Relaxed structures from a DFT study of OH adsorbed on Si/Ti-terminated Ti5Si3(0001)

They can include metastable forms and reference structures, such as a clean host or a free molecule. Learned potentials proposed many of the starting structures, and made any amorphous part.

A slab (HOSi36Ti54, net moment 3.8 μB), relaxed in rev-vdW-DF2 with the first 48 atoms held:
92
Lattice="12.894 0 0 -6.447 11.1665 0 0 0 25" pbc="T T F"
Si 6.447 0.807 6
Si 2.525 1.458 6
Si 10.369 1.458 6
Ti 0 1.858 6
Ti 4.838 2.793 6
Ti 8.056 2.793 6
Si 0 4.529 6
Si 3.922 5.18 6
Si 8.972 5.18 6
Ti 6.447 5.58 6
Ti -1.609 6.515 6
Ti 1.609 6.515 6
Si 6.447 8.251 6
Si -2.525 8.902 6
Si 2.525 8.902 6
Ti 0 9.303 6
Ti -4.838 10.237 6
Ti 4.838 10.237 6
Ti 4.298 0 7.276
Ti 8.596 0 7.276
Ti -2.149 3.722 7.276
Ti 2.149 3.722 7.276
Ti -4.298 7.444 7.276
Ti 4.298 7.444 7.276
Ti 1.609 0.929 8.552
Ti 11.285 0.929 8.552
Ti 6.447 1.864 8.552
Si 3.922 2.264 8.552
Si 8.972 2.264 8.552
Si 0 2.915 8.552
Ti 4.838 4.651 8.552
Ti 8.056 4.651 8.552
Ti 0 5.586 8.552
Si -2.525 5.987 8.552
Si 2.525 5.987 8.552
Si 6.447 6.637 8.552
Ti -1.609 8.373 8.552
Ti 1.609 8.373 8.552
Ti 6.447 9.308 8.552
Si -3.922 9.709 8.552
Si 3.922 9.709 8.552
Si 0 10.36 8.552
Ti 4.298 0 9.829
Ti 8.596 0 9.829
Ti -2.149 3.722 9.829
Ti 2.149 3.722 9.829
Ti -4.298 7.444 9.829
Ti 4.298 7.444 9.829
Si 6.447 0.78 11.079
Si 2.556 1.475 11.118
Si 10.337 1.476 11.119
Ti 0 1.817 11.059
Ti 4.867 2.81 11.084
Ti 8.026 2.811 11.084
Si 0 4.48 11.123
Si 3.898 5.193 11.08
Si 8.994 5.193 11.079
Ti 6.447 5.546 11.084
Ti -1.585 6.529 11.081
Ti 1.585 6.529 11.079
Si 6.447 8.216 11.118
Si -2.568 8.927 11.123
Si 2.568 8.927 11.123
Ti 0 9.274 11.081
Ti -4.874 10.258 11.058
Ti 4.874 10.259 11.059
Ti 4.337 0.036 12.534
Ti 8.556 0.034 12.534
Ti 2.2 3.736 12.534
Ti 10.695 3.739 12.534
Ti 4.311 7.393 12.534
Ti 8.584 7.392 12.534
Ti 1.557 0.899 13.492
Ti 11.337 0.899 13.49
Ti 6.447 1.856 13.472
Si 0 2.985 13.531
Ti 4.832 4.654 13.472
Ti 8.064 4.654 13.472
Ti 0.001 5.617 13.476
Ti -1.583 8.358 13.476
Ti 1.582 8.357 13.476
Ti 6.447 9.368 13.492
Si -3.862 9.674 13.529
Si 3.862 9.674 13.531
Si 3.942 2.275 13.695
Si 8.954 2.275 13.691
Si -2.493 6.005 13.703
Si 2.494 6.004 13.7
Si 6.447 6.614 13.695
Si 0 10.322 13.703
O 0 -0.001 14.618
H -0.001 0 15.592

A slab (HOSi36Ti54, net moment 1.3 μB), relaxed in rev-vdW-DF2 with the first 48 atoms held:
92
Lattice="12.894 0 0 -6.447 11.1665 0 0 0 25" pbc="T T F"
Si 6.447 0.807 6
Si 2.525 1.458 6
Si 10.369 1.458 6
Ti 0 1.858 6
Ti 4.838 2.793 6
Ti 8.056 2.793 6
Si 0 4.529 6
Si 3.922 5.18 6
Si 8.972 5.18 6
Ti 6.447 5.58 6
Ti -1.609 6.515 6
Ti 1.609 6.515 6
Si 6.447 8.251 6
Si -2.525 8.902 6
Si 2.525 8.902 6
Ti 0 9.303 6
Ti -4.838 10.237 6
Ti 4.838 10.237 6
Ti 4.298 0 7.276
Ti 8.596 0 7.276
Ti -2.149 3.722 7.276
Ti 2.149 3.722 7.276
Ti -4.298 7.444 7.276
Ti 4.298 7.444 7.276
Ti 1.609 0.929 8.552
Ti 11.285 0.929 8.552
Ti 6.447 1.864 8.552
Si 3.922 2.264 8.552
Si 8.972 2.264 8.552
Si 0 2.915 8.552
Ti 4.838 4.651 8.552
Ti 8.056 4.651 8.552
Ti 0 5.586 8.552
Si -2.525 5.987 8.552
Si 2.525 5.987 8.552
Si 6.447 6.637 8.552
Ti -1.609 8.373 8.552
Ti 1.609 8.373 8.552
Ti 6.447 9.308 8.552
Si -3.922 9.709 8.552
Si 3.922 9.709 8.552
Si 0 10.36 8.552
Ti 4.298 0 9.829
Ti 8.596 0 9.829
Ti -2.149 3.722 9.829
Ti 2.149 3.722 9.829
Ti -4.298 7.444 9.829
Ti 4.298 7.444 9.829
Si 6.447 0.776 11.092
Si 2.551 1.464 11.081
Si 10.341 1.464 11.082
Ti 0 1.815 11.071
Ti 4.861 2.811 11.09
Ti 8.032 2.811 11.089
Si 3.878 5.204 11.114
Si 9.015 5.203 11.114
Ti 6.447 5.546 11.081
Ti -1.578 6.542 11.061
Ti 1.578 6.541 11.059
Si 6.447 8.217 11.082
Si -2.557 8.922 11.085
Si 2.556 8.921 11.085
Ti 0 9.279 11.066
Ti -4.869 10.249 11.078
Ti 4.869 10.249 11.079
Si 0 4.489 11.191
Ti 4.292 -0.001 12.538
Ti 2.167 3.661 12.533
Ti 10.726 3.663 12.533
Ti 4.314 7.464 12.532
Ti 8.581 7.462 12.532
Ti 2.155 11.164 12.538
Ti -1.607 8.352 13.443
Ti 1.605 8.35 13.444
Ti 1.637 0.927 13.469
Ti 11.257 0.927 13.469
Ti 6.448 1.83 13.475
Ti 4.839 4.646 13.479
Ti 8.057 4.646 13.48
Ti 6.447 9.288 13.465
Si -0.001 2.841 13.639
Si -2.531 5.97 13.558
Si 2.536 5.969 13.554
Si 3.974 2.272 13.708
Si 8.921 2.271 13.706
Si 6.447 6.593 13.682
Si -3.95 9.722 13.677
Si 3.95 9.722 13.679
Si 0 10.308 13.656
Ti 0.003 5.521 13.873
O 0.022 5.547 15.664
H 0.142 5.426 16.614
